Relaxed structures from a DFT study of Si at the coincidence interface of Rh(111) with N-terminated TiN(111)

They can include metastable forms and reference structures, such as a clean host or a free molecule. Learned potentials proposed many of the starting structures, and made any amorphous part.

A slab (N52Rh95SiTi39), relaxed in r2SCAN with the first 42 atoms held:
187
Lattice="10.7495 0 0 -5.3747 9.3093 0 0 0 32.72" pbc="T T F"
Ti 4.55 0.288 12.48
Ti 7.422 0.958 12.477
Ti -0.469 1.658 12.48
Ti 2.421 2.4 12.529
Ti 5.373 3.112 12.477
Ti 8.263 3.81 12.477
Ti 0.378 4.551 12.488
Ti 3.299 5.223 12.488
Ti 6.228 5.936 12.48
Ti -1.627 6.724 12.529
Ti 1.257 7.416 12.488
Ti 4.141 8.067 12.529
Ti -3.73 8.833 12.622
N 0.759 2.892 13.415
N 3.698 3.566 13.418
N -1.256 5.034 13.418
N 1.645 5.73 13.367
N 4.545 6.382 13.415
N -0.37 7.916 13.415
N 2.493 8.59 13.418
N 2.907 0.768 13.537
N 5.789 1.435 13.547
N 8.667 2.158 13.547
N 6.601 4.289 13.547
N -3.284 7.118 13.537
N 5.31 9.304 13.537
Rh 4.339 1.011 15.246
Rh 9.76 1.114 15.246
Rh 6.96 5.757 15.246
Rh 1.761 1.071 15.317
Rh 6.95 1.084 15.296
Rh 8.39 3.339 15.296
Rh 0.394 3.373 15.324
Rh 3.078 3.438 15.32
Rh 5.717 3.459 15.296
Rh -1.057 5.635 15.32
Rh 1.645 5.73 15.347
Rh 4.311 5.826 15.324
Rh -2.448 7.959 15.317
Rh 0.228 7.992 15.324
Rh 2.913 8.118 15.32
Rh 5.621 8.16 15.317
N 10.744 -0.001 6.516
N 2.882 0.715 6.515
N 5.776 1.432 6.504
N 8.675 2.148 6.504
N 0.817 2.861 6.505
N 3.711 3.579 6.504
N 6.606 4.301 6.504
N -1.251 5.017 6.504
N 1.645 5.73 6.498
N 4.543 6.448 6.505
N -3.317 7.166 6.516
N -0.426 7.881 6.505
N 2.475 8.595 6.504
Ti 9.091 0.479 7.274
Ti 1.231 1.195 7.284
Ti 4.124 1.907 7.274
Ti 7.019 2.627 7.262
Ti -0.836 3.346 7.266
Ti 2.057 4.058 7.262
Ti 4.949 4.774 7.265
Ti -2.906 5.494 7.274
Ti -0.009 6.209 7.263
Ti 2.887 6.923 7.263
Ti 5.779 7.639 7.284
Ti -2.076 8.356 7.284
Ti 0.82 9.07 7.265
N 4.533 0.24 8.815
N 7.434 0.955 8.803
N -0.419 1.667 8.815
N 2.467 2.384 8.815
N 5.364 3.104 8.803
N 8.26 3.822 8.803
N 0.405 4.534 8.803
N 3.3 5.255 8.803
N 6.195 5.974 8.815
N -1.664 6.691 8.815
N 1.229 7.401 8.803
N 4.131 8.115 8.815
N -3.73 8.833 8.832
Ti 5.792 1.431 9.928
Ti 8.668 2.162 9.929
Ti 0.806 2.869 9.929
Ti 3.71 3.557 9.931
Ti 6.598 4.288 9.929
Ti -1.27 5.028 9.931
Ti 1.644 5.729 9.908
Ti 4.542 6.435 9.928
Ti -0.413 7.887 9.928
Ti 2.494 8.605 9.932
Ti 10.748 0 9.967
Ti 2.88 0.711 9.967
Ti -3.319 7.17 9.967
N -0.843 3.339 11.145
N 2.057 4.056 11.124
N 4.96 4.772 11.144
N -0.011 6.211 11.124
N 2.889 6.924 11.124
N 0.817 9.08 11.145
N 9.083 0.484 11.159
N 1.233 1.187 11.185
N 4.132 1.912 11.159
N 7.019 2.627 11.159
N -2.906 5.485 11.159
N 5.786 7.645 11.185
N -2.084 8.359 11.185
Rh 0.306 0.337 17.483
Rh 3.021 0.281 17.483
Rh 5.676 0.289 17.484
Rh 8.351 0.326 17.485
Rh -1.029 2.633 17.484
Rh 1.683 2.631 17.503
Rh 4.363 2.63 17.485
Rh 7.021 2.628 17.517
Rh -2.398 4.93 17.484
Rh 0.306 4.947 17.511
Rh 2.995 4.962 17.51
Rh 5.668 4.963 17.485
Rh -1.056 7.25 17.502
Rh -3.76 7.266 17.483
Rh 1.639 7.284 17.51
Rh 4.313 7.313 17.503
Rh 0.303 1.849 19.675
Rh 2.994 1.849 19.685
Rh 5.681 1.854 19.684
Rh 8.363 1.855 19.683
Rh -1.044 4.178 19.678
Rh 1.648 4.176 19.692
Rh 4.338 4.179 19.678
Rh 7.021 4.177 19.683
Rh -2.388 6.506 19.685
Rh 0.299 6.509 19.691
Rh 2.994 6.511 19.692
Rh 5.681 6.51 19.675
Rh -3.728 8.834 19.677
Rh -1.044 8.837 19.676
Rh 1.647 8.838 19.679
Rh 4.335 8.839 19.686
Rh 1.649 1.082 21.89
Rh 4.341 1.076 21.882
Rh 7.026 1.093 21.917
Rh 9.709 1.083 21.882
Rh 0.302 3.41 21.883
Rh 2.995 3.405 21.887
Rh 5.693 3.396 21.918
Rh 8.352 3.399 21.916
Rh -1.039 5.73 21.886
Rh 1.65 5.732 21.887
Rh 4.334 5.728 21.883
Rh 7.02 5.729 21.881
Rh -2.379 8.057 21.89
Rh 0.311 8.06 21.883
Rh 2.992 8.062 21.887
Rh 5.676 8.059 21.89
Rh 0.302 0.305 24.066
Rh 2.994 0.302 24.066
Rh 5.688 0.315 24.058
Rh 8.36 0.32 24.061
Rh -1.057 2.632 24.059
Rh 1.647 2.63 24.06
Rh 4.353 2.625 24.058
Si 7.023 2.628 24.113
Rh -2.394 4.945 24.058
Rh 5.687 4.942 24.058
Rh 0.302 4.958 24.063
Rh 2.993 4.954 24.063
Rh -3.729 7.282 24.066
Rh -1.039 7.286 24.059
Rh 1.65 7.286 24.063
Rh 4.335 7.284 24.061
Rh 0.306 1.857 26.21
Rh 2.998 1.855 26.211
Rh 5.708 1.868 26.167
Rh 8.344 1.868 26.169
Rh -1.037 4.182 26.214
Rh 1.651 4.178 26.207
Rh 4.339 4.18 26.215
Rh 7.025 4.15 26.166
Rh -2.381 6.505 26.21
Rh 0.304 6.51 26.208
Rh 2.997 6.509 26.207
Rh 5.68 6.506 26.21
Rh -3.724 8.836 26.21
Rh -1.033 8.836 26.21
Rh 1.65 8.835 26.215
Rh 4.335 8.836 26.211
